Relaxed crystal structures

AgB3O5 (Pna21), relaxed in r2SCANh:
{"group": "Pna2_1", "cell": {"a": 10.314, "b": 8.304, "c": 3.874}, "sites": [["Ag", "4a", 0.0789, 0.0896, 0], ["B", "4a", 0.0281, 0.3984, 0.4209], ["B", "4a", 0.1635, 0.7451, 0.1521], ["B", "4a", 0.1862, 0.4588, 0.9623], ["O", "4a", 0.0348, 0.7448, 0.0581], ["O", "4a", 0.0725, 0.5069, 0.7202], ["O", "4a", 0.1327, 0.3528, 0.2123], ["O", "4a", 0.2055, 0.8882, 0.2832], ["O", "4a", 0.2352, 0.61, 0.1128]]}

TlAg7B24O40 (P1), relaxed in r2SCANh:
{"group": "P1", "cell": {"a": 11.102, "b": 8.365, "c": 7.763, "alpha": 89.7, "beta": 110.88, "gamma": 90.5}, "sites": [["Tl", "1a", 0.9391, 0.9214, 0.9752], ["Ag", "1a", 0.0849, 0.0943, 0.7873], ["Ag", "1a", 0.5807, 0.4112, 0.0445], ["Ag", "1a", 0.4209, 0.5873, 0.7164], ["Ag", "1a", 0.9217, 0.9121, 0.4662], ["Ag", "1a", 0.0875, 0.0912, 0.3076], ["Ag", "1a", 0.5815, 0.411, 0.5429], ["Ag", "1a", 0.4198, 0.5891, 0.2147], ["B", "1a", 0.974, 0.5989, 0.2001], ["B", "1a", 0.0263, 0.4013, 0.976], ["B", "1a", 0.5254, 0.1023, 0.2273], ["B", "1a", 0.4739, 0.8994, 0.9508], ["B", "1a", 0.8329, 0.2657, 0.9986], ["B", "1a", 0.1702, 0.7399, 0.9025], ["B", "1a", 0.6661, 0.7594, 0.1611], ["B", "1a", 0.3364, 0.2407, 0.7451], ["B", "1a", 0.8152, 0.5416, 0.3865], ["B", "1a", 0.1857, 0.4527, 0.825], ["B", "1a", 0.6841, 0.0488, 0.0792], ["B", "1a", 0.3151, 0.9553, 0.1376], ["B", "1a", 0.9757, 0.5994, 0.6931], ["B", "1a", 0.0264, 0.3952, 0.4728], ["B", "1a", 0.5276, 0.1025, 0.7264], ["B", "1a", 0.4718, 0.8984, 0.4489], ["B", "1a", 0.8341, 0.2559, 0.4925], ["B", "1a", 0.1664, 0.7385, 0.4138], ["B", "1a", 0.6634, 0.7584, 0.658], ["B", "1a", 0.3338, 0.2414, 0.2436], ["B", "1a", 0.8151, 0.5457, 0.8865], ["B", "1a", 0.1861, 0.4561, 0.3249], ["B", "1a", 0.6841, 0.0445, 0.5754], ["B", "1a", 0.3167, 0.9543, 0.6407], ["O", "1a", 0.9606, 0.2658, 0.0178], ["O", "1a", 0.0438, 0.7407, 0.7849], ["O", "1a", 0.5373, 0.7588, 0.0529], ["O", "1a", 0.4639, 0.2441, 0.7612], ["O", "1a", 0.9269, 0.4897, 0.3218], ["O", "1a", 0.0725, 0.4999, 0.645], ["O", "1a", 0.5722, 0.9971, 0.9007], ["O", "1a", 0.4277, 0.0063, 0.0762], ["O", "1a", 0.8705, 0.6477, 0.0421], ["O", "1a", 0.1295, 0.3517, 0.9241], ["O", "1a", 0.6291, 0.1497, 0.1772], ["O", "1a", 0.3709, 0.8507, 0.7937], ["O", "1a", 0.788, 0.1278, 0.0469], ["O", "1a", 0.2123, 0.8806, 0.9915], ["O", "1a", 0.7091, 0.6153, 0.243], ["O", "1a", 0.2923, 0.3797, 0.7906], ["O", "1a", 0.7615, 0.3981, 0.9334], ["O", "1a", 0.2384, 0.6028, 0.9231], ["O", "1a", 0.7363, 0.8961, 0.1768], ["O", "1a", 0.2663, 0.1045, 0.6888], ["O", "1a", 0.9619, 0.2534, 0.508], ["O", "1a", 0.0376, 0.7372, 0.3069], ["O", "1a", 0.5348, 0.7565, 0.5492], ["O", "1a", 0.4622, 0.2432, 0.2639], ["O", "1a", 0.9293, 0.4982, 0.8247], ["O", "1a", 0.0743, 0.5089, 0.1484], ["O", "1a", 0.5707, 0.9947, 0.3992], ["O", "1a", 0.4282, 0.0053, 0.5766], ["O", "1a", 0.8709, 0.6459, 0.5376], ["O", "1a", 0.1306, 0.3509, 0.4217], ["O", "1a", 0.6314, 0.1485, 0.6743], ["O", "1a", 0.3678, 0.8522, 0.2922], ["O", "1a", 0.7911, 0.1154, 0.5392], ["O", "1a", 0.2096, 0.8812, 0.4985], ["O", "1a", 0.709, 0.6172, 0.7421], ["O", "1a", 0.2917, 0.3827, 0.2888], ["O", "1a", 0.7649, 0.3918, 0.4374], ["O", "1a", 0.2379, 0.6051, 0.4272], ["O", "1a", 0.7337, 0.8941, 0.6751], ["O", "1a", 0.2636, 0.1055, 0.1851]]}

RbAg7B24O40 (P1), relaxed in r2SCANh:
{"group": "P1", "cell": {"a": 11.08, "b": 8.367, "c": 7.809, "alpha": 89.73, "beta": 111.12, "gamma": 90.39}, "sites": [["Rb", "1a", 0.9428, 0.9257, 0.9805], ["Ag", "1a", 0.0916, 0.101, 0.7775], ["Ag", "1a", 0.5831, 0.4115, 0.0457], ["Ag", "1a", 0.4225, 0.589, 0.7163], ["Ag", "1a", 0.9201, 0.909, 0.469], ["Ag", "1a", 0.0948, 0.0967, 0.3334], ["Ag", "1a", 0.5814, 0.4087, 0.5443], ["Ag", "1a", 0.4209, 0.5888, 0.2161], ["B", "1a", 0.9718, 0.5985, 0.1989], ["B", "1a", 0.0266, 0.4, 0.9762], ["B", "1a", 0.5236, 0.1029, 0.2265], ["B", "1a", 0.4734, 0.9006, 0.9512], ["B", "1a", 0.8334, 0.2635, 0.9986], ["B", "1a", 0.1685, 0.7421, 0.9013], ["B", "1a", 0.6657, 0.7603, 0.1625], ["B", "1a", 0.3393, 0.2433, 0.7453], ["B", "1a", 0.8141, 0.5415, 0.3878], ["B", "1a", 0.187, 0.4549, 0.827], ["B", "1a", 0.6847, 0.0497, 0.0821], ["B", "1a", 0.3126, 0.9573, 0.1362], ["B", "1a", 0.975, 0.5998, 0.695], ["B", "1a", 0.0265, 0.3988, 0.4758], ["B", "1a", 0.5296, 0.1014, 0.7271], ["B", "1a", 0.4709, 0.8979, 0.4461], ["B", "1a", 0.8337, 0.2558, 0.4924], ["B", "1a", 0.1653, 0.7398, 0.4119], ["B", "1a", 0.6629, 0.7566, 0.6541], ["B", "1a", 0.3319, 0.2422, 0.2434], ["B", "1a", 0.8138, 0.544, 0.8872], ["B", "1a", 0.1854, 0.4577, 0.3255], ["B", "1a", 0.6843, 0.0415, 0.5733], ["B", "1a", 0.3185, 0.9544, 0.6406], ["O", "1a", 0.9617, 0.2617, 0.0152], ["O", "1a", 0.0422, 0.7424, 0.7832], ["O", "1a", 0.5366, 0.7603, 0.0535], ["O", "1a", 0.4666, 0.2455, 0.7599], ["O", "1a", 0.927, 0.4912, 0.3254], ["O", "1a", 0.0731, 0.5013, 0.6477], ["O", "1a", 0.5724, 0.998, 0.9021], ["O", "1a", 0.4254, 0.0076, 0.0748], ["O", "1a", 0.8671, 0.6419, 0.0434], ["O", "1a", 0.1315, 0.3531, 0.9259], ["O", "1a", 0.6275, 0.1502, 0.1774], ["O", "1a", 0.3705, 0.8517, 0.7939], ["O", "1a", 0.7895, 0.1294, 0.0542], ["O", "1a", 0.2078, 0.8846, 0.9896], ["O", "1a", 0.7078, 0.616, 0.245], ["O", "1a", 0.2945, 0.3813, 0.793], ["O", "1a", 0.7606, 0.3943, 0.9292], ["O", "1a", 0.2385, 0.6057, 0.9244], ["O", "1a", 0.7363, 0.8966, 0.1793], ["O", "1a", 0.2693, 0.1067, 0.6873], ["O", "1a", 0.9625, 0.2558, 0.5107], ["O", "1a", 0.0365, 0.7393, 0.303], ["O", "1a", 0.5334, 0.7549, 0.5444], ["O", "1a", 0.4603, 0.2435, 0.263], ["O", "1a", 0.9299, 0.498, 0.8263], ["O", "1a", 0.0731, 0.5069, 0.1497], ["O", "1a", 0.569, 0.9951, 0.397], ["O", "1a", 0.4291, 0.0038, 0.5772], ["O", "1a", 0.8693, 0.6444, 0.5395], ["O", "1a", 0.1314, 0.3547, 0.4258], ["O", "1a", 0.6336, 0.1449, 0.675], ["O", "1a", 0.3653, 0.8537, 0.2898], ["O", "1a", 0.7918, 0.1142, 0.5381], ["O", "1a", 0.2095, 0.8818, 0.4989], ["O", "1a", 0.7073, 0.616, 0.7417], ["O", "1a", 0.291, 0.3832, 0.2909], ["O", "1a", 0.7634, 0.3908, 0.4362], ["O", "1a", 0.2376, 0.6068, 0.4264], ["O", "1a", 0.7333, 0.891, 0.6676], ["O", "1a", 0.2605, 0.1069, 0.1845]]}

Ag7CuB24O40 (P1), relaxed in r2SCANh:
{"group": "P1", "cell": {"a": 11.053, "b": 8.265, "c": 7.727, "alpha": 89.88, "beta": 110.47, "gamma": 90.17}, "sites": [["Cu", "1a", 0.87, 0.8951, 0.981], ["Ag", "1a", 0.0729, 0.084, 0.7962], ["Ag", "1a", 0.5772, 0.4124, 0.0358], ["Ag", "1a", 0.4197, 0.5894, 0.709], ["Ag", "1a", 0.9236, 0.9128, 0.4645], ["Ag", "1a", 0.0734, 0.0802, 0.2769], ["Ag", "1a", 0.5782, 0.4132, 0.5361], ["Ag", "1a", 0.4173, 0.5889, 0.2068], ["B", "1a", 0.9741, 0.6035, 0.1976], ["B", "1a", 0.0281, 0.398, 0.974], ["B", "1a", 0.5286, 0.1025, 0.2276], ["B", "1a", 0.471, 0.8984, 0.9495], ["B", "1a", 0.8382, 0.2536, 0.9947], ["B", "1a", 0.1616, 0.7461, 0.9082], ["B", "1a", 0.6617, 0.7543, 0.1605], ["B", "1a", 0.3351, 0.2452, 0.7458], ["B", "1a", 0.8145, 0.5411, 0.3876], ["B", "1a", 0.1846, 0.459, 0.823], ["B", "1a", 0.6835, 0.0422, 0.075], ["B", "1a", 0.314, 0.9575, 0.1413], ["B", "1a", 0.9725, 0.6046, 0.6949], ["B", "1a", 0.0275, 0.3964, 0.4732], ["B", "1a", 0.5269, 0.1033, 0.7258], ["B", "1a", 0.4728, 0.8983, 0.4499], ["B", "1a", 0.8367, 0.2548, 0.4964], ["B", "1a", 0.1645, 0.7443, 0.411], ["B", "1a", 0.6642, 0.7549, 0.6622], ["B", "1a", 0.3368, 0.2444, 0.247], ["B", "1a", 0.8164, 0.5421, 0.8884], ["B", "1a", 0.1856, 0.4572, 0.3248], ["B", "1a", 0.6866, 0.043, 0.5796], ["B", "1a", 0.3134, 0.9589, 0.641], ["O", "1a", 0.9654, 0.2529, 0.0102], ["O", "1a", 0.0345, 0.7476, 0.7941], ["O", "1a", 0.5338, 0.7543, 0.0498], ["O", "1a", 0.4639, 0.246, 0.7636], ["O", "1a", 0.9269, 0.4931, 0.3215], ["O", "1a", 0.0715, 0.5068, 0.6445], ["O", "1a", 0.5717, 0.9937, 0.8989], ["O", "1a", 0.4283, 0.0072, 0.0771], ["O", "1a", 0.8712, 0.6548, 0.038], ["O", "1a", 0.1316, 0.3515, 0.9213], ["O", "1a", 0.633, 0.1497, 0.1743], ["O", "1a", 0.3675, 0.852, 0.7927], ["O", "1a", 0.7939, 0.1072, 0.0347], ["O", "1a", 0.2065, 0.8875, 0.9979], ["O", "1a", 0.7061, 0.6104, 0.2428], ["O", "1a", 0.293, 0.3894, 0.7879], ["O", "1a", 0.7691, 0.3917, 0.9469], ["O", "1a", 0.2326, 0.6099, 0.9238], ["O", "1a", 0.7328, 0.891, 0.1771], ["O", "1a", 0.2645, 0.1092, 0.6923], ["O", "1a", 0.9641, 0.2534, 0.5107], ["O", "1a", 0.0364, 0.7447, 0.3003], ["O", "1a", 0.5363, 0.7548, 0.5507], ["O", "1a", 0.4654, 0.2452, 0.2649], ["O", "1a", 0.9276, 0.4937, 0.8238], ["O", "1a", 0.0724, 0.507, 0.146], ["O", "1a", 0.5739, 0.9933, 0.4003], ["O", "1a", 0.4279, 0.0074, 0.5764], ["O", "1a", 0.8673, 0.6488, 0.5383], ["O", "1a", 0.1311, 0.3497, 0.4205], ["O", "1a", 0.6318, 0.1502, 0.6751], ["O", "1a", 0.369, 0.8513, 0.2935], ["O", "1a", 0.7944, 0.1121, 0.5434], ["O", "1a", 0.2067, 0.8877, 0.497], ["O", "1a", 0.7069, 0.6105, 0.7466], ["O", "1a", 0.2939, 0.388, 0.289], ["O", "1a", 0.7657, 0.3904, 0.4406], ["O", "1a", 0.235, 0.6084, 0.4255], ["O", "1a", 0.7356, 0.8918, 0.6843], ["O", "1a", 0.2658, 0.1087, 0.1929]]}

LiAg7B24O40 (P1), relaxed in r2SCANh:
{"group": "P1", "cell": {"a": 11.01, "b": 8.278, "c": 7.741, "alpha": 89.77, "beta": 110.64, "gamma": 89.94}, "sites": [["Li", "1a", 0.8463, 0.8768, 0.9706], ["Ag", "1a", 0.0781, 0.0885, 0.7925], ["Ag", "1a", 0.5786, 0.4085, 0.0386], ["Ag", "1a", 0.4194, 0.5902, 0.7109], ["Ag", "1a", 0.9242, 0.9092, 0.4676], ["Ag", "1a", 0.0796, 0.0915, 0.2946], ["Ag", "1a", 0.5769, 0.4117, 0.5366], ["Ag", "1a", 0.419, 0.5895, 0.2082], ["B", "1a", 0.972, 0.6034, 0.196], ["B", "1a", 0.0288, 0.3963, 0.9764], ["B", "1a", 0.5301, 0.1, 0.2281], ["B", "1a", 0.471, 0.8992, 0.9487], ["B", "1a", 0.8393, 0.2493, 0.9956], ["B", "1a", 0.1604, 0.7469, 0.9093], ["B", "1a", 0.6628, 0.7518, 0.158], ["B", "1a", 0.3358, 0.2465, 0.7452], ["B", "1a", 0.8138, 0.5395, 0.3898], ["B", "1a", 0.1858, 0.4603, 0.8263], ["B", "1a", 0.6865, 0.0402, 0.0741], ["B", "1a", 0.3132, 0.9588, 0.1401], ["B", "1a", 0.9712, 0.6034, 0.6983], ["B", "1a", 0.0284, 0.3992, 0.477], ["B", "1a", 0.5274, 0.1027, 0.7251], ["B", "1a", 0.4728, 0.8977, 0.449], ["B", "1a", 0.8378, 0.2528, 0.4988], ["B", "1a", 0.1628, 0.7467, 0.4069], ["B", "1a", 0.6635, 0.7524, 0.6624], ["B", "1a", 0.3377, 0.2449, 0.2469], ["B", "1a", 0.8147, 0.5375, 0.8898], ["B", "1a", 0.1864, 0.4594, 0.3259], ["B", "1a", 0.6882, 0.0402, 0.5821], ["B", "1a", 0.3132, 0.9597, 0.6393], ["O", "1a", 0.9678, 0.2507, 0.0134], ["O", "1a", 0.0321, 0.7466, 0.7973], ["O", "1a", 0.534, 0.7552, 0.0493], ["O", "1a", 0.4647, 0.2461, 0.7621], ["O", "1a", 0.9275, 0.4943, 0.3254], ["O", "1a", 0.0718, 0.5078, 0.6479], ["O", "1a", 0.5719, 0.9938, 0.8978], ["O", "1a", 0.4284, 0.0072, 0.0766], ["O", "1a", 0.8669, 0.649, 0.0378], ["O", "1a", 0.1338, 0.3527, 0.9251], ["O", "1a", 0.6359, 0.1441, 0.1767], ["O", "1a", 0.3668, 0.8535, 0.7918], ["O", "1a", 0.796, 0.1041, 0.0356], ["O", "1a", 0.2049, 0.8892, 0.9967], ["O", "1a", 0.7046, 0.6086, 0.2448], ["O", "1a", 0.2946, 0.3898, 0.7911], ["O", "1a", 0.7679, 0.3863, 0.945], ["O", "1a", 0.2334, 0.6115, 0.9254], ["O", "1a", 0.7374, 0.8846, 0.1681], ["O", "1a", 0.2645, 0.1112, 0.6894], ["O", "1a", 0.9661, 0.2544, 0.5142], ["O", "1a", 0.0341, 0.7474, 0.2942], ["O", "1a", 0.5356, 0.7536, 0.549], ["O", "1a", 0.467, 0.2438, 0.2645], ["O", "1a", 0.9272, 0.4911, 0.8255], ["O", "1a", 0.0719, 0.5062, 0.1475], ["O", "1a", 0.5753, 0.9906, 0.4011], ["O", "1a", 0.4278, 0.0071, 0.5752], ["O", "1a", 0.8651, 0.6469, 0.5407], ["O", "1a", 0.1337, 0.3541, 0.426], ["O", "1a", 0.6325, 0.1486, 0.6743], ["O", "1a", 0.3682, 0.8524, 0.2923], ["O", "1a", 0.797, 0.1089, 0.5465], ["O", "1a", 0.2051, 0.8891, 0.4954], ["O", "1a", 0.7046, 0.6072, 0.7466], ["O", "1a", 0.2956, 0.3882, 0.2918], ["O", "1a", 0.7653, 0.3877, 0.4417], ["O", "1a", 0.2348, 0.6114, 0.4235], ["O", "1a", 0.7358, 0.8891, 0.6907], ["O", "1a", 0.2656, 0.1104, 0.1915]]}

NaAg7B24O40 (P1), relaxed in r2SCANh:
{"group": "P1", "cell": {"a": 10.99, "b": 8.302, "c": 7.765, "alpha": 89.94, "beta": 110.78, "gamma": 89.84}, "sites": [["Na", "1a", 0.9052, 0.8922, 0.9634], ["Ag", "1a", 0.0832, 0.0928, 0.7861], ["Ag", "1a", 0.5796, 0.4091, 0.0416], ["Ag", "1a", 0.421, 0.5912, 0.7123], ["Ag", "1a", 0.9217, 0.9079, 0.4645], ["Ag", "1a", 0.0817, 0.097, 0.3035], ["Ag", "1a", 0.5774, 0.4092, 0.5404], ["Ag", "1a", 0.4215, 0.5898, 0.2123], ["B", "1a", 0.9704, 0.6009, 0.1962], ["B", "1a", 0.0283, 0.3956, 0.9766], ["B", "1a", 0.5284, 0.101, 0.2262], ["B", "1a", 0.4709, 0.8993, 0.9475], ["B", "1a", 0.8375, 0.25, 0.9959], ["B", "1a", 0.1606, 0.7466, 0.9107], ["B", "1a", 0.6627, 0.7539, 0.1592], ["B", "1a", 0.3373, 0.2472, 0.7454], ["B", "1a", 0.8128, 0.5406, 0.391], ["B", "1a", 0.1869, 0.4608, 0.8282], ["B", "1a", 0.6873, 0.04, 0.0765], ["B", "1a", 0.3123, 0.9601, 0.1391], ["B", "1a", 0.9704, 0.6016, 0.7007], ["B", "1a", 0.0287, 0.4014, 0.4793], ["B", "1a", 0.5287, 0.1012, 0.726], ["B", "1a", 0.4718, 0.8982, 0.4471], ["B", "1a", 0.8371, 0.2542, 0.4976], ["B", "1a", 0.1621, 0.7475, 0.4052], ["B", "1a", 0.6634, 0.7531, 0.6592], ["B", "1a", 0.3365, 0.2456, 0.2464], ["B", "1a", 0.8124, 0.5366, 0.8895], ["B", "1a", 0.1863, 0.4602, 0.3267], ["B", "1a", 0.6873, 0.0391, 0.5774], ["B", "1a", 0.3136, 0.9601, 0.638], ["O", "1a", 0.9669, 0.2504, 0.0127], ["O", "1a", 0.0308, 0.7449, 0.8022], ["O", "1a", 0.5337, 0.7555, 0.0473], ["O", "1a", 0.4662, 0.2457, 0.7622], ["O", "1a", 0.9278, 0.4952, 0.3283], ["O", "1a", 0.0725, 0.5089, 0.6506], ["O", "1a", 0.5722, 0.9932, 0.8981], ["O", "1a", 0.4266, 0.0075, 0.0749], ["O", "1a", 0.8644, 0.6428, 0.0401], ["O", "1a", 0.1345, 0.3535, 0.9261], ["O", "1a", 0.6337, 0.1455, 0.175], ["O", "1a", 0.3658, 0.8545, 0.7904], ["O", "1a", 0.7964, 0.1076, 0.0421], ["O", "1a", 0.2025, 0.8906, 0.9957], ["O", "1a", 0.7039, 0.6107, 0.2468], ["O", "1a", 0.2958, 0.3899, 0.7929], ["O", "1a", 0.7646, 0.3849, 0.9395], ["O", "1a", 0.2344, 0.6124, 0.9271], ["O", "1a", 0.736, 0.8874, 0.175], ["O", "1a", 0.2652, 0.1126, 0.6874], ["O", "1a", 0.9664, 0.2569, 0.5159], ["O", "1a", 0.0333, 0.7476, 0.2903], ["O", "1a", 0.5344, 0.7545, 0.5466], ["O", "1a", 0.4655, 0.2446, 0.2631], ["O", "1a", 0.9267, 0.49, 0.8257], ["O", "1a", 0.0714, 0.5044, 0.1486], ["O", "1a", 0.573, 0.9922, 0.3982], ["O", "1a", 0.4275, 0.0068, 0.5749], ["O", "1a", 0.8653, 0.6464, 0.5429], ["O", "1a", 0.1344, 0.3565, 0.4288], ["O", "1a", 0.6336, 0.1456, 0.6744], ["O", "1a", 0.3664, 0.8536, 0.2904], ["O", "1a", 0.7963, 0.1102, 0.5428], ["O", "1a", 0.2041, 0.8898, 0.4941], ["O", "1a", 0.7039, 0.6087, 0.7452], ["O", "1a", 0.2952, 0.3886, 0.293], ["O", "1a", 0.7642, 0.3887, 0.4406], ["O", "1a", 0.2345, 0.6125, 0.4236], ["O", "1a", 0.736, 0.8879, 0.6785], ["O", "1a", 0.2641, 0.1114, 0.1907]]}

KAg7B24O40 (P1), relaxed in r2SCANh:
{"group": "P1", "cell": {"a": 11.045, "b": 8.34, "c": 7.797, "alpha": 89.73, "beta": 111.06, "gamma": 90.23}, "sites": [["K", "1a", 0.9349, 0.918, 0.9765], ["Ag", "1a", 0.0896, 0.0986, 0.7806], ["Ag", "1a", 0.5819, 0.4106, 0.0439], ["Ag", "1a", 0.4223, 0.5907, 0.7152], ["Ag", "1a", 0.9209, 0.9086, 0.4675], ["Ag", "1a", 0.0899, 0.0983, 0.3233], ["Ag", "1a", 0.58, 0.4088, 0.5428], ["Ag", "1a", 0.4216, 0.5894, 0.2152], ["B", "1a", 0.9713, 0.5998, 0.1973], ["B", "1a", 0.0275, 0.3978, 0.9764], ["B", "1a", 0.525, 0.1024, 0.2269], ["B", "1a", 0.472, 0.9007, 0.9503], ["B", "1a", 0.8353, 0.2584, 0.9986], ["B", "1a", 0.1653, 0.7441, 0.9048], ["B", "1a", 0.6643, 0.7581, 0.1615], ["B", "1a", 0.3388, 0.2456, 0.7452], ["B", "1a", 0.8136, 0.5411, 0.3886], ["B", "1a", 0.1873, 0.4575, 0.8278], ["B", "1a", 0.6856, 0.0465, 0.0812], ["B", "1a", 0.3119, 0.9588, 0.1379], ["B", "1a", 0.9733, 0.6003, 0.6968], ["B", "1a", 0.0275, 0.4003, 0.4774], ["B", "1a", 0.5294, 0.1016, 0.7272], ["B", "1a", 0.471, 0.8982, 0.4469], ["B", "1a", 0.835, 0.2551, 0.4945], ["B", "1a", 0.1642, 0.7433, 0.4091], ["B", "1a", 0.6631, 0.7552, 0.6563], ["B", "1a", 0.3335, 0.2439, 0.2451], ["B", "1a", 0.8135, 0.5414, 0.888], ["B", "1a", 0.1859, 0.4592, 0.3262], ["B", "1a", 0.6856, 0.0404, 0.5754], ["B", "1a", 0.3166, 0.9571, 0.6396], ["O", "1a", 0.964, 0.2561, 0.0142], ["O", "1a", 0.0379, 0.7434, 0.7894], ["O", "1a", 0.535, 0.759, 0.0517], ["O", "1a", 0.4667, 0.2462, 0.7606], ["O", "1a", 0.9275, 0.493, 0.3264], ["O", "1a", 0.0731, 0.5043, 0.649], ["O", "1a", 0.5721, 0.9967, 0.9014], ["O", "1a", 0.4251, 0.0079, 0.0752], ["O", "1a", 0.8662, 0.6428, 0.0415], ["O", "1a", 0.133, 0.3534, 0.9264], ["O", "1a", 0.6294, 0.1487, 0.1771], ["O", "1a", 0.3681, 0.8535, 0.793], ["O", "1a", 0.7922, 0.122, 0.052], ["O", "1a", 0.2044, 0.8874, 0.9926], ["O", "1a", 0.7062, 0.6138, 0.245], ["O", "1a", 0.2955, 0.3851, 0.7936], ["O", "1a", 0.7627, 0.391, 0.9339], ["O", "1a", 0.2372, 0.6088, 0.9258], ["O", "1a", 0.736, 0.8934, 0.1787], ["O", "1a", 0.2678, 0.1099, 0.6866], ["O", "1a", 0.9642, 0.2564, 0.5129], ["O", "1a", 0.0354, 0.743, 0.2974], ["O", "1a", 0.5335, 0.7549, 0.5458], ["O", "1a", 0.4621, 0.2442, 0.2635], ["O", "1a", 0.9288, 0.4946, 0.8261], ["O", "1a", 0.0724, 0.5058, 0.1493], ["O", "1a", 0.5703, 0.9942, 0.3979], ["O", "1a", 0.4285, 0.0052, 0.5768], ["O", "1a", 0.8677, 0.6449, 0.5403], ["O", "1a", 0.1329, 0.3561, 0.4277], ["O", "1a", 0.634, 0.145, 0.6755], ["O", "1a", 0.3653, 0.854, 0.2905], ["O", "1a", 0.7937, 0.1127, 0.5404], ["O", "1a", 0.2073, 0.8854, 0.4971], ["O", "1a", 0.706, 0.6128, 0.7425], ["O", "1a", 0.2927, 0.3857, 0.2923], ["O", "1a", 0.7637, 0.3898, 0.4374], ["O", "1a", 0.2366, 0.6096, 0.4253], ["O", "1a", 0.7344, 0.8896, 0.6718], ["O", "1a", 0.2615, 0.109, 0.1874]]}
